Relaxed surfaces of Ge15Se2 (P-3m1)

Miller indices refer to the conventional cell with roughly a = 4.0 Å, c = 28.1 Å. A slab's termination, or an adsorbate's site, needn't be the most stable one. Unless it was free, the lattice is the bulk crystal's, which may come from another functional.

A (11-21) slab (90 Ge and 12 Se atoms), relaxed in r2SCAN+rVV10 with the first 38 atoms held:
102
Lattice="6.9586 0 0 3.4793 28.175 0 0 0 25.7473" pbc="T T F"
Ge 6.959 10.078 10.725
Ge 2.32 10.883 10.783
Ge 2.32 13.327 10.957
Ge 4.639 14.132 11.015
Ge 4.639 16.576 11.19
Ge 6.959 17.381 11.247
Ge 6.959 19.824 11.422
Ge 9.278 20.633 11.48
Ge 9.278 23.079 11.654
Ge 4.639 23.86 11.71
Se 4.639 26.227 11.879
Ge 6.959 27.745 11.988
Se 5.799 1.089 12.096
Ge 5.799 3.456 12.266
Ge 1.16 4.237 12.321
Ge 1.16 6.683 12.496
Ge 3.479 7.492 12.554
Ge 3.479 9.935 12.729
Ge 5.799 10.74 12.786
Ge 5.799 13.184 12.961
Ge 8.118 13.989 13.019
Ge 8.118 16.432 13.193
Ge 3.479 17.238 13.251
Ge 3.479 19.681 13.425
Ge 5.799 20.49 13.483
Ge 5.799 22.936 13.658
Ge 8.118 23.717 13.714
Se 8.118 26.084 13.883
Ge 3.479 27.602 13.992
Se 2.32 0.946 14.1
Ge 2.32 3.312 14.269
Ge 4.639 4.093 14.325
Ge 4.639 6.54 14.5
Ge 6.959 7.349 14.558
Ge 6.959 9.792 14.732
Ge 2.32 10.597 14.79
Ge 2.32 13.04 14.965
Ge 4.639 13.846 15.022
Ge 4.339 16.819 6.886
Ge 2.426 12.688 7.113
Ge 6.67 20.117 7.159
Ge 8.947 23.433 7.246
Ge 4.153 14.392 7.559
Ge 6.495 17.705 7.738
Se 4.518 26.438 7.793
Ge 1.439 4.464 7.93
Se 5.941 1.436 8.018
Ge 8.805 21.048 7.969
Ge 3.651 0.009 8.154
Ge 3.572 7.918 8.155
Ge 4.139 24.206 8.185
Ge 3.254 10.511 8.513
Ge 6.211 3.615 8.734
Ge 1.537 6.763 8.907
Ge 8.304 14.18 8.921
Ge 5.925 13.513 8.955
Ge 5.462 11.178 9.2
Ge 8.168 16.647 9.157
Ge 3.526 17.509 9.189
Ge 3.472 19.961 9.401
Ge 5.815 20.759 9.441
Ge 8.163 23.964 9.585
Ge 5.811 23.207 9.66
Se 8.145 26.457 9.845
Ge 3.546 27.736 9.872
Se 2.378 1.186 10.026
Ge 2.276 3.655 10.165
Ge 4.59 4.466 10.343
Ge 4.51 6.941 10.373
Ge 6.9 7.629 10.528
Ge 4.717 16.29 15.213
Ge 7.097 17.004 15.375
Ge 6.976 19.481 15.449
Ge 9.297 20.315 15.521
Ge 9.312 22.767 15.628
Ge 4.689 23.508 15.818
Se 4.589 25.983 15.952
Se 5.784 0.722 16.142
Ge 6.902 27.627 16.111
Ge 1.15 3.972 16.323
Ge 5.758 3.21 16.394
Ge 6.139 12.738 16.539
Ge 1.122 6.418 16.553
Ge 3.455 7.261 16.596
Ge 3.298 9.732 16.825
Ge 5.674 10.404 16.797
Ge 3.105 17.155 16.818
Ge 5.402 20.436 17.03
Ge 8.343 13.402 17.234
Ge 7.694 23.599 17.24
Ge 8.036 16.005 17.586
Ge 3.239 19.465 17.714
Ge 2.83 3.002 17.809
Ge 10.273 27.156 17.829
Ge 5.127 6.21 18.027
Se 7.991 25.766 17.992
Ge 5.533 22.709 18.055
Se 2.48 0.768 18.196
Ge 7.451 9.528 18.191
Ge 2.219 11.229 18.634
Ge 4.983 3.806 18.721
Ge 7.286 7.103 18.863

A (21-31) slab (120 Ge and 16 Se atoms), relaxed in r2SCAN+rVV10:
136
Lattice="10.6294 0 0 3.7962 28.1341 0 0 0 24.3352" pbc="T T F"
Se 10.859 25.877 6.832
Ge 12.615 17.23 7.169
Ge 4.428 10.886 7.271
Ge 5.196 23.259 7.276
Ge 6.839 4.323 7.433
Ge 7.76 13.978 7.454
Ge 9.993 10.377 7.565
Ge 10.114 23.822 7.554
Ge 1.721 3.725 7.698
Ge 5.403 13.073 7.847
Ge 2.896 19.455 7.766
Ge 13.802 28.129 7.832
Se 1.657 1.261 7.969
Ge 7.655 6.599 7.958
Ge 4.875 20.893 8.037
Ge 9.651 20.079 8.199
Ge 9.626 8.024 8.291
Ge 7.937 16.32 8.292
Ge 7.536 23.852 8.327
Se 7.357 26.213 8.298
Ge 1.875 10.903 8.363
Ge 10.144 17.614 8.397
Ge 4.263 4.348 8.484
Ge 9.64 27.214 8.563
Ge 12.02 23.117 9.045
Ge 3.969 6.637 9.146
Ge 12.304 13.186 9.132
Ge 3.781 14.364 9.129
Ge 11.882 20.687 9.122
Ge 6.044 7.866 9.213
Ge 6.043 10.329 9.244
Ge 3.65 16.849 9.186
Ge 3.769 23.986 9.324
Ge 8.445 3.683 9.354
Se 8.445 1.222 9.463
Ge 8.486 10.857 9.637
Ge 6.086 17.416 9.614
Ge 10.863 4.339 9.7
Se 3.769 26.425 9.688
Ge 8.369 13.362 9.831
Ge 6.101 19.852 9.854
Ge 2.357 0.008 10.098
Ge 10.711 6.762 10.07
Ge 8.398 20.642 10.269
Ge 10.58 14.223 10.489
Ge 8.241 23.066 10.539
Se 4.606 1.209 10.553
Ge 2.31 7.642 10.591
Ge 10.603 16.671 10.64
Ge 2.342 10.118 10.687
Ge 4.638 3.603 10.843
Se 10.545 26.236 10.805
Ge 10.535 23.822 10.896
Ge 4.61 10.892 11.142
Ge 12.884 17.416 11.12
Ge 6.966 4.268 11.237
Ge 12.816 19.855 11.244
Ge 6.918 6.736 11.301
Ge 4.568 13.331 11.278
Ge 4.484 20.659 11.583
Ge 4.459 23.131 11.629
Ge 6.877 14.077 11.694
Ge 13.055 28.002 11.651
Ge 9.181 7.556 11.851
Ge 9.145 10.003 11.883
Ge 6.805 16.524 11.856
Se 0.879 1.149 12.042
Ge 0.836 3.562 11.986
Ge 6.757 23.773 12.349
Se 6.714 26.186 12.293
Ge 11.417 10.811 12.479
Ge 9.077 17.332 12.452
Ge 9.041 19.778 12.484
Ge 11.344 13.258 12.641
Ge 3.133 4.204 12.706
Ge 8.963 27.467 12.685
Ge 3.109 6.676 12.752
Ge 11.304 20.599 13.034
Ge 5.406 7.48 13.091
Ge 3.024 14.004 13.058
Ge 11.256 23.067 13.098
Ge 5.338 9.919 13.215
Ge 2.982 16.443 13.194
Ge 7.687 3.513 13.439
Se 7.677 1.099 13.531
Ge 13.584 23.732 13.492
Ge 5.25 17.217 13.648
Ge 7.619 10.664 13.696
Ge 5.282 19.692 13.744
Ge 9.981 4.269 13.797
Ge 7.642 13.112 13.847
Se 13.616 26.126 13.782
Ge 9.824 6.693 14.066
Ge 5.235 27.327 14.237
Ge 7.51 20.573 14.265
Ge 1.492 7.483 14.482
Ge 9.853 13.973 14.504
Se 3.823 0.91 14.647
Ge 7.359 22.996 14.635
Ge 1.506 9.919 14.721
Ge 9.736 16.477 14.698
Se 9.777 26.113 14.872
Ge 3.824 3.349 15.012
Ge 9.776 23.652 14.981
Ge 3.942 10.486 15.15
Ge 12.179 17.006 15.091
Ge 12.178 19.469 15.122
Ge 6.34 6.648 15.213
Ge 3.812 12.971 15.206
Ge 5.918 14.149 15.203
Ge 3.623 20.698 15.189
Ge 6.202 4.218 15.29
Ge 8.582 0.121 15.772
Ge 8.078 9.721 15.938
Ge 3.33 22.987 15.851
Se 0.236 1.122 16.037
Ge 10.686 3.483 16.008
Ge 10.284 11.015 16.043
Ge 5.717 16.432 15.972
Ge 8.596 19.311 16.044
Ge 8.571 7.256 16.136
Ge 2.718 6.442 16.298
Ge 10.567 20.736 16.378
Se 5.935 26.074 16.366
Ge 2.19 14.262 16.488
Ge 8.217 27.34 16.503
Ge 4.697 7.88 16.569
Ge 5.871 23.61 16.637
Ge 8.108 3.513 16.782
Ge 8.228 16.958 16.77
Ge 10.462 13.357 16.881
Ge 11.383 23.012 16.902
Ge 2.396 4.076 17.059
Ge 3.164 16.449 17.064
Ge 5.607 10.105 17.167
Se 7.363 1.457 17.503

A (01-11) slab (90 Ge and 12 Se atoms), relaxed in r2SCAN+rVV10:
102
Lattice="8.0351 0 0 -2.0088 28.3179 0 0 0 24.2588" pbc="T T F"
Ge 0.051 0.303 7.234
Ge 0.652 14.341 7.299
Ge 3.324 14.368 7.321
Ge 1.892 3.96 7.351
Ge 5.967 20.342 7.455
Se 5.963 1.691 7.814
Ge 0.005 16.61 7.819
Ge 3.948 16.641 7.831
Ge -0.029 23.856 8.017
Se 2.024 1.586 8.062
Ge -0.016 7.394 8.091
Ge 1.964 18.005 8.341
Ge 6.002 17.952 8.319
Ge 6.118 3.909 8.379
Ge 1.88 20.425 8.481
Ge 2.018 10.804 8.581
Ge 3.842 4.833 8.727
Ge -0.275 21.471 8.83
Ge 0.196 5.036 8.864
Ge 3.952 7.27 8.907
Ge 4.13 21.255 8.935
Ge 3.978 23.694 8.957
Se 1.897 27.024 9.2
Ge 1.858 8.434 9.39
Ge 6.143 24.704 9.448
Se 5.988 27.171 9.433
Ge 6.129 8.219 9.49
Ge 1.811 24.656 9.507
Ge 6.002 10.675 9.588
Ge 0.015 14.209 9.784
Ge 3.994 14.183 9.791
Ge 0.14 11.715 9.981
Ge 3.848 11.699 10.038
Ge 5.792 0.002 10.271
Ge 2.028 0.65 10.521
Ge 6.023 17.477 10.742
Ge 2.013 17.453 10.778
Ge 6.021 15.059 10.918
Ge 2.011 15.016 10.952
Ge 3.949 4.461 11.219
Se 4.084 2.075 11.285
Ge 0.016 4.476 11.264
Ge 0.033 20.84 11.281
Ge 4.031 20.823 11.403
Se -0.034 2.091 11.522
Ge 2.021 7.835 11.834
Ge -0.015 18.438 11.779
Ge 4.037 18.405 11.832
Ge 5.986 7.731 11.944
Ge 2.039 24.151 11.925
Ge 6.051 24.305 11.931
Ge 6.001 5.295 12.328
Ge 1.978 5.449 12.333
Ge 6.066 21.869 12.314
Ge -0.019 11.195 12.426
Ge 1.996 21.765 12.425
Ge 4.033 11.163 12.48
Se 4.051 27.509 12.737
Ge -0.013 8.777 12.856
Ge 3.984 8.76 12.978
Ge 0.069 25.14 13.04
Ge 4.002 25.124 12.994
Se -0.066 27.526 12.973
Ge 6.032 14.541 13.34
Ge 2.007 14.584 13.307
Ge 2.005 12.147 13.481
Ge 6.03 12.123 13.517
Ge 3.998 0.633 13.738
Ge 0.234 1.28 13.988
Ge 0.17 17.901 14.221
Ge 3.877 17.886 14.278
Ge 0.023 15.417 14.468
Ge 4.002 15.392 14.474
Ge 6.051 18.925 14.67
Se 6.065 2.429 14.826
Ge 2.206 4.945 14.752
Ge 5.91 4.896 14.811
Ge 5.923 21.381 14.768
Ge 2.159 21.167 14.868
Se 2.121 2.577 15.059
Ge 0.04 5.906 15.302
Ge -0.113 8.345 15.324
Ge 4.292 8.129 15.429
Ge 0.066 22.33 15.352
Ge 3.822 24.564 15.395
Ge 0.176 24.767 15.531
Ge 2 18.796 15.678
Ge 2.137 9.176 15.777
Ge 2.054 11.596 15.918
Ge 6.05 11.648 15.94
Ge 5.935 25.692 15.88
Ge 4.046 5.745 16.242
Ge 4.033 22.206 16.168
Se 1.994 28.014 16.196
Ge 0.07 12.96 16.428
Ge 4.012 12.991 16.44
Se -1.945 27.909 16.445
Ge 6.086 9.258 16.804
Ge 0.694 15.232 16.937
Ge 2.125 25.64 16.908
Ge 5.975 0.979 17.025
Ge 3.366 15.259 16.96
